Relaxed structures: Fm-3m Al(100) on Fm-3m HfB12(100)

13 cells of Al(100) on 4 of HfB12(100), with [05-1] along [011]; the film is strained by +2.7% and +2.7% in the plane and −2.6% along its normal. The learned potential PET-MAD placed the film on the substrate, for up to three pairs of terminations. DFT then relaxed up to 6 Å on each side of the interface, with the rest of the substrate held and the rest of the film rigid, and the same atoms of each slab alone.

The interface (Al78B144Hf12), relaxed in r2SCAN+rVV10:
234
Lattice="10.4137 0 0 0 10.4137 0 0 0 34.56" pbc="T T F"
B 3.691 0.273 6.591
B 8.898 0.273 6.591
B 4.933 1.516 6.587
B 10.14 1.516 6.587
B 3.691 5.48 6.591
B 8.898 5.48 6.591
B 4.933 6.722 6.587
B 10.14 6.722 6.587
B 2.062 0.059 6.857
B 7.269 0.059 6.857
B 5.146 3.142 6.859
B 10.353 3.142 6.859
B 2.062 5.266 6.857
B 7.269 5.266 6.857
B 5.146 8.348 6.859
B 10.353 8.348 6.859
Hf 2.689 2.523 7.123
Hf 7.896 2.523 7.123
Hf 2.689 7.729 7.123
Hf 7.896 7.729 7.123
B 1.004 4.203 7.733
B 6.211 4.203 7.733
B 1.004 9.41 7.733
B 6.211 9.41 7.733
B 0.925 0.887 7.826
B 6.132 0.887 7.826
B 4.324 4.284 7.83
B 9.53 4.284 7.83
B 0.925 6.094 7.826
B 6.132 6.094 7.826
B 4.324 9.491 7.83
B 9.53 9.491 7.83
B 4.389 0.821 8.083
B 9.595 0.821 8.083
B 4.389 6.028 8.083
B 9.595 6.028 8.083
B 1.727 1.683 9.137
B 6.934 1.683 9.137
B 1.737 3.471 9.101
B 3.525 3.482 9.138
B 6.944 3.471 9.101
B 8.732 3.482 9.138
B 1.727 6.89 9.137
B 6.934 6.89 9.137
B 1.737 8.678 9.101
B 3.525 8.689 9.138
B 6.944 8.678 9.101
B 8.732 8.689 9.138
B 3.52 1.689 9.243
B 8.727 1.689 9.243
B 3.52 6.895 9.243
B 8.727 6.895 9.243
Hf 5.205 0.003 10.434
Hf 10.412 0.003 10.434
B 2.566 0.817 10.425
B 7.772 0.817 10.425
B 0.858 2.616 10.394
B 4.39 2.641 10.425
B 6.064 2.616 10.394
B 9.596 2.641 10.425
B 2.59 4.35 10.395
B 7.797 4.35 10.395
Hf 5.205 5.21 10.434
Hf 10.412 5.21 10.434
B 2.566 6.024 10.425
B 7.772 6.024 10.425
B 0.858 7.823 10.394
B 4.39 7.848 10.425
B 6.064 7.823 10.394
B 9.596 7.848 10.425
B 2.59 9.557 10.395
B 7.797 9.557 10.395
B 1.719 1.719 11.666
B 3.487 1.719 11.666
B 6.926 1.719 11.666
B 8.694 1.719 11.666
B 1.719 3.487 11.666
B 3.487 3.487 11.666
B 6.926 3.487 11.666
B 8.694 3.487 11.666
B 1.719 6.926 11.666
B 3.487 6.926 11.666
B 6.926 6.926 11.666
B 8.694 6.926 11.666
B 1.719 8.694 11.666
B 3.487 8.694 11.666
B 6.926 8.694 11.666
B 8.694 8.694 11.666
B 0.872 0.874 12.87
B 4.307 0.899 12.879
B 6.077 0.868 12.854
B 9.512 0.9 12.878
B 0.9 4.303 12.883
B 4.328 4.327 12.855
B 6.105 4.293 12.878
B 9.537 4.336 12.864
B 0.872 6.086 12.863
B 4.307 6.097 12.86
B 6.077 6.079 12.859
B 9.519 6.115 12.868
B 0.907 9.509 12.897
B 4.336 9.545 12.861
B 6.123 9.512 12.896
B 9.537 9.544 12.875
Hf 2.61 2.63 13.859
Hf 7.787 2.622 13.879
Hf 2.625 7.8 13.854
Hf 7.783 7.796 13.869
B 3.451 0.05 14.141
B 5.174 1.739 14.148
B 10.354 1.754 14.137
B 0.034 3.438 14.127
B 5.226 3.426 14.12
B 1.758 5.172 14.134
B 3.436 5.242 14.116
B 6.968 5.164 14.107
B 8.65 5.268 14.11
B 5.151 6.968 14.112
B 10.366 6.978 14.136
B 5.242 8.652 14.126
B 1.758 10.373 14.147
B 6.973 10.403 14.149
B 8.664 0.061 14.156
B 0.039 8.671 14.159
B 1.028 1.051 15.316
B 4.183 4.19 15.295
B 9.376 4.194 15.277
B 1.014 6.233 15.312
B 6.207 6.203 15.265
B 4.201 9.391 15.31
B 6.232 1.01 15.371
B 9.371 9.395 15.36
B 5.867 4.519 15.522
B 4.504 5.887 15.525
B 9.74 5.88 15.536
B 4.531 0.67 15.594
B 9.745 0.7 15.617
B 0.665 4.521 15.573
B 5.904 9.717 15.582
B 0.663 9.774 15.61
B 2.025 2.05 16.303
B 8.379 3.301 16.344
B 7.17 7.091 16.341
B 3.237 8.421 16.337
B 7.173 2.022 16.428
B 3.264 3.249 16.391
B 1.951 7.21 16.353
B 8.387 8.367 16.36
B 8.855 1.682 16.698
B 6.744 3.657 16.694
B 3.594 6.747 16.738
B 8.837 6.713 16.724
B 6.749 8.752 16.731
B 3.65 1.602 16.78
B 1.562 3.668 16.793
B 1.585 8.907 16.771
Al 5.37 7.228 17.768
Al 7.546 5.269 17.941
Al 0.203 5.898 17.868
Al 3.318 10.202 17.878
Al 5.2 2.702 17.95
Al 3.034 4.975 18.021
Al 9.74 3.27 18.16
Al 2.294 7.765 18.444
Al 0.322 9.882 18.36
Al 7.948 1.132 18.54
Al 1.697 1.986 18.46
Al 8.775 7.903 18.504
Al 6.369 9.443 18.724
Al 5.168 4.836 19.956
Al 7.587 3.299 20.181
Al 1.127 4.088 20.192
Al 9.155 5.604 20.245
Al 6.746 7.165 20.22
Al 4.274 8.803 20.196
Al 5.839 1.052 20.264
Al 10.028 1.618 20.314
Al 3.546 2.538 20.29
Al 2.006 0.002 20.368
Al 0.368 7.957 20.355
Al 8.483 9.705 20.421
Al 2.762 6.295 20.46
Al 6.338 9.275 22.141
Al 3.979 0.439 22.219
Al 7.925 1.277 22.228
Al 1.54 2.04 22.231
Al 5.565 2.916 22.232
Al 9.547 3.641 22.204
Al 7.159 5.254 22.208
Al 4.804 6.828 22.197
Al 8.768 7.64 22.243
Al 3.186 4.394 22.265
Al 0.735 6.005 22.262
Al 2.384 8.433 22.28
Al 10.408 10.051 22.285
Al 1.957 0.041 24.156
Al 5.962 0.842 24.156
Al 9.967 1.643 24.156
Al 3.559 2.445 24.156
Al 7.564 3.246 24.156
Al 1.156 4.047 24.156
Al 5.161 4.848 24.156
Al 9.166 5.649 24.156
Al 2.758 6.45 24.156
Al 6.763 7.251 24.156
Al 0.355 8.052 24.156
Al 4.36 8.853 24.156
Al 8.365 9.654 24.156
Al 3.962 0.443 26.125
Al 7.967 1.244 26.125
Al 1.558 2.045 26.125
Al 5.564 2.846 26.125
Al 9.569 3.647 26.125
Al 3.16 4.448 26.125
Al 7.166 5.249 26.125
Al 0.757 6.05 26.125
Al 4.763 6.851 26.125
Al 8.768 7.652 26.125
Al 2.359 8.453 26.125
Al 6.365 9.254 26.125
Al 10.37 10.055 26.125
Al 1.959 0.041 28.112
Al 5.964 0.842 28.112
Al 9.969 1.643 28.112
Al 3.561 2.444 28.112
Al 7.566 3.245 28.112
Al 1.158 4.046 28.112
Al 5.163 4.847 28.112
Al 9.168 5.648 28.112
Al 2.76 6.449 28.112
Al 6.765 7.25 28.112
Al 0.357 8.051 28.112
Al 4.362 8.852 28.112
Al 8.367 9.653 28.112

The strained slab of Fm-3m Al(100) alone (Al78), relaxed in r2SCAN+rVV10:
78
Lattice="10.4137 0 0 0 10.4137 0 0 0 23.04" pbc="T T F"
Al 3.932 0.561 6.701
Al 7.938 1.362 6.701
Al 1.529 2.163 6.701
Al 5.535 2.965 6.701
Al 9.54 3.766 6.701
Al 3.131 4.567 6.701
Al 7.136 5.368 6.701
Al 0.728 6.169 6.701
Al 4.734 6.97 6.701
Al 8.739 7.771 6.701
Al 2.33 8.572 6.701
Al 6.335 9.373 6.701
Al 10.341 10.174 6.701
Al 1.93 0.161 8.651
Al 5.935 0.962 8.651
Al 9.94 1.763 8.651
Al 3.532 2.564 8.651
Al 7.537 3.365 8.651
Al 1.129 4.166 8.651
Al 5.134 4.967 8.651
Al 9.139 5.768 8.651
Al 2.731 6.569 8.651
Al 6.736 7.37 8.651
Al 0.328 8.171 8.651
Al 4.333 8.973 8.651
Al 8.338 9.774 8.651
Al 3.932 0.562 10.577
Al 7.937 1.363 10.577
Al 1.529 2.164 10.577
Al 5.534 2.965 10.577
Al 9.539 3.766 10.577
Al 3.131 4.567 10.577
Al 7.136 5.368 10.577
Al 0.728 6.169 10.577
Al 4.733 6.97 10.577
Al 8.738 7.771 10.577
Al 2.33 8.572 10.577
Al 6.335 9.373 10.577
Al 10.34 10.174 10.577
Al 1.929 0.161 12.507
Al 5.934 0.962 12.507
Al 9.94 1.763 12.507
Al 3.531 2.564 12.507
Al 7.537 3.365 12.507
Al 1.128 4.167 12.507
Al 5.133 4.968 12.507
Al 9.139 5.769 12.507
Al 2.73 6.57 12.507
Al 6.736 7.371 12.507
Al 0.327 8.172 12.507
Al 4.332 8.973 12.507
Al 8.338 9.774 12.507
Al 3.934 0.562 14.475
Al 7.939 1.363 14.475
Al 1.531 2.164 14.475
Al 5.536 2.965 14.475
Al 9.541 3.767 14.475
Al 3.133 4.568 14.475
Al 7.138 5.369 14.475
Al 0.73 6.17 14.475
Al 4.735 6.971 14.475
Al 8.74 7.772 14.475
Al 2.332 8.573 14.475
Al 6.337 9.374 14.475
Al 10.342 10.175 14.475
Al 1.931 0.16 16.462
Al 5.937 0.961 16.462
Al 9.942 1.762 16.462
Al 3.533 2.564 16.462
Al 7.539 3.365 16.462
Al 1.13 4.166 16.462
Al 5.136 4.967 16.462
Al 9.141 5.768 16.462
Al 2.732 6.569 16.462
Al 6.738 7.37 16.462
Al 0.329 8.171 16.462
Al 4.335 8.972 16.462
Al 8.34 9.773 16.462

The interface (Al78B144Hf12), relaxed in r2SCAN+rVV10:
234
Lattice="10.4137 0 0 0 10.4137 0 0 0 34.56" pbc="T T F"
B 0.997 0.992 6.558
B 6.204 0.992 6.558
B 4.22 4.213 6.555
B 9.427 4.213 6.555
B 0.588 4.624 6.639
B 5.794 4.624 6.639
B 0.997 6.199 6.558
B 6.204 6.199 6.558
B 4.22 9.42 6.555
B 9.427 9.42 6.555
B 0.588 9.831 6.639
B 5.794 9.831 6.639
B 4.622 0.585 6.653
B 9.829 0.585 6.653
B 4.622 5.792 6.653
B 9.829 5.792 6.653
B 1.96 1.957 7.394
B 7.167 1.957 7.394
B 3.253 3.252 7.394
B 8.46 3.252 7.394
B 1.96 7.164 7.394
B 7.167 7.164 7.394
B 3.253 8.459 7.394
B 8.46 8.459 7.394
B 3.636 1.574 7.615
B 8.843 1.574 7.615
B 1.576 3.632 7.605
B 6.783 3.632 7.605
B 3.636 6.781 7.615
B 8.843 6.781 7.615
B 1.576 8.839 7.605
B 6.783 8.839 7.605
B 2.561 0.844 8.805
B 7.768 0.844 8.805
B 0.848 2.566 8.805
B 4.365 2.642 8.805
B 6.055 2.566 8.805
B 9.572 2.642 8.805
B 2.637 4.362 8.804
B 7.844 4.362 8.804
B 2.561 6.051 8.805
B 7.768 6.051 8.805
B 0.848 7.772 8.805
B 4.365 7.849 8.805
B 6.055 7.772 8.805
B 9.572 7.849 8.805
B 2.637 9.569 8.804
B 7.844 9.569 8.804
Hf 0.002 5.203 9.059
Hf 5.209 5.203 9.059
Hf 0.002 10.409 9.059
Hf 5.209 10.409 9.059
B 1.711 1.711 10.073
B 3.48 1.729 10.07
B 6.918 1.711 10.073
B 8.687 1.729 10.07
B 1.731 3.478 10.075
B 3.499 3.498 10.069
B 6.938 3.478 10.075
B 8.706 3.498 10.069
B 1.711 6.918 10.073
B 3.48 6.936 10.07
B 6.918 6.918 10.073
B 8.687 6.936 10.07
B 1.731 8.685 10.075
B 3.499 8.705 10.069
B 6.938 8.685 10.075
B 8.706 8.705 10.069
B 0.884 0.884 11.273
B 4.323 0.884 11.273
B 6.091 0.884 11.273
B 9.53 0.884 11.273
B 0.884 4.323 11.273
B 4.323 4.323 11.273
B 6.091 4.323 11.273
B 9.53 4.323 11.273
B 0.884 6.091 11.273
B 4.323 6.091 11.273
B 6.091 6.091 11.273
B 9.53 6.091 11.273
B 0.884 9.53 11.273
B 4.323 9.53 11.273
B 6.091 9.53 11.273
B 9.53 9.53 11.273
Hf 2.592 2.601 12.415
Hf 2.621 7.815 12.379
Hf 7.778 7.77 12.411
B 3.415 0.003 12.51
B 5.195 1.783 12.511
Hf 7.81 2.641 12.491
B 0.001 3.425 12.512
B 1.797 5.227 12.508
B 8.636 5.205 12.509
B 0.017 7.009 12.507
B 5.211 8.622 12.504
B 6.999 10.405 12.509
B 10.403 1.743 12.577
B 5.177 3.465 12.585
B 3.481 5.215 12.598
B 6.955 5.205 12.572
B 5.191 6.94 12.586
B 10.412 8.696 12.604
B 1.73 10.396 12.588
B 8.683 10.389 12.594
B 4.285 0.91 13.745
B 6.106 0.892 13.731
B 0.93 4.31 13.729
B 9.516 4.307 13.746
B 0.918 6.131 13.749
B 9.514 6.138 13.725
B 4.295 9.493 13.736
B 6.125 9.492 13.735
B 0.883 0.898 13.882
B 9.518 0.902 13.892
B 4.333 4.329 13.928
B 6.108 4.3 13.865
B 4.338 6.095 13.932
B 6.112 6.088 13.877
B 0.888 9.541 13.938
B 9.539 9.549 13.958
B 6.968 1.727 14.933
B 1.811 3.455 14.921
B 8.671 7.018 14.92
B 3.419 8.606 14.91
B 6.993 8.641 14.946
B 3.447 1.782 14.968
B 8.653 3.451 14.955
B 1.786 6.992 14.957
B 1.668 1.695 15.187
B 8.729 1.656 15.227
B 6.884 3.509 15.189
B 6.899 6.88 15.202
B 3.562 3.553 15.289
B 3.552 6.856 15.293
B 1.663 8.766 15.275
B 8.775 8.77 15.31
Hf 10.39 5.192 15.765
Hf 5.2 10.411 15.764
Hf 5.341 5.196 16
Hf 0.031 0.166 16.086
B 0.85 2.924 16.238
B 7.47 0.844 16.337
B 2.872 0.879 16.334
B 6.113 2.273 16.318
B 9.534 2.872 16.314
B 8.078 4.362 16.308
B 8.142 6.108 16.278
B 9.552 7.467 16.346
B 6.061 8.105 16.303
B 4.291 8.154 16.343
B 2.937 9.545 16.268
B 4.342 2.268 16.362
B 2.249 4.289 16.38
B 2.245 6.074 16.352
B 0.93 7.474 16.391
B 7.456 9.467 16.385
Al 3.489 3.139 18.16
Al 2.789 7.135 18.167
Al 7.458 3.672 18.267
Al 6.902 7.796 18.277
Al 0.343 8.608 18.317
Al 8.407 10.204 18.338
Al 1.932 0.598 18.387
Al 5.953 1.352 18.352
Al 9.967 2.151 18.402
Al 1.204 4.597 18.374
Al 9.199 6.204 18.368
Al 4.332 9.388 18.379
Al 5.163 5.383 18.738
Al 3.928 1.037 20.237
Al 1.56 2.604 20.243
Al 9.53 4.153 20.236
Al 0.795 6.638 20.237
Al 2.348 9.008 20.239
Al 6.415 9.777 20.247
Al 10.375 0.174 20.326
Al 7.966 1.758 20.256
Al 5.548 3.286 20.285
Al 3.079 5.024 20.284
Al 7.269 5.782 20.263
Al 4.779 7.484 20.258
Al 8.811 8.212 20.256
Al 1.977 0.587 22.182
Al 5.97 1.365 22.188
Al 9.979 2.197 22.179
Al 3.565 3.003 22.184
Al 7.569 3.794 22.18
Al 1.134 4.595 22.172
Al 5.175 5.392 22.153
Al 9.2 6.192 22.177
Al 2.781 6.996 22.179
Al 6.762 7.79 22.174
Al 0.368 8.585 22.192
Al 4.372 9.43 22.165
Al 8.367 10.196 22.192
Al 10.378 0.187 24.095
Al 3.969 0.988 24.095
Al 7.974 1.789 24.095
Al 1.566 2.59 24.095
Al 5.571 3.392 24.095
Al 9.576 4.193 24.095
Al 3.168 4.994 24.095
Al 7.173 5.795 24.095
Al 0.765 6.596 24.095
Al 4.77 7.397 24.095
Al 8.775 8.198 24.095
Al 2.367 8.999 24.095
Al 6.372 9.8 24.095
Al 1.969 0.589 26.063
Al 5.974 1.389 26.063
Al 9.979 2.191 26.063
Al 3.571 2.992 26.063
Al 7.576 3.793 26.063
Al 1.168 4.594 26.063
Al 5.173 5.395 26.063
Al 9.178 6.196 26.063
Al 2.77 6.997 26.063
Al 6.775 7.798 26.063
Al 0.367 8.599 26.063
Al 4.372 9.4 26.063
Al 8.377 10.201 26.063
Al 10.38 0.186 28.051
Al 3.971 0.988 28.051
Al 7.977 1.789 28.051
Al 1.568 2.59 28.051
Al 5.574 3.391 28.051
Al 9.579 4.192 28.051
Al 3.17 4.993 28.051
Al 7.176 5.794 28.051
Al 0.767 6.595 28.051
Al 4.772 7.396 28.051
Al 8.778 8.197 28.051
Al 2.369 8.998 28.051
Al 6.375 9.799 28.051
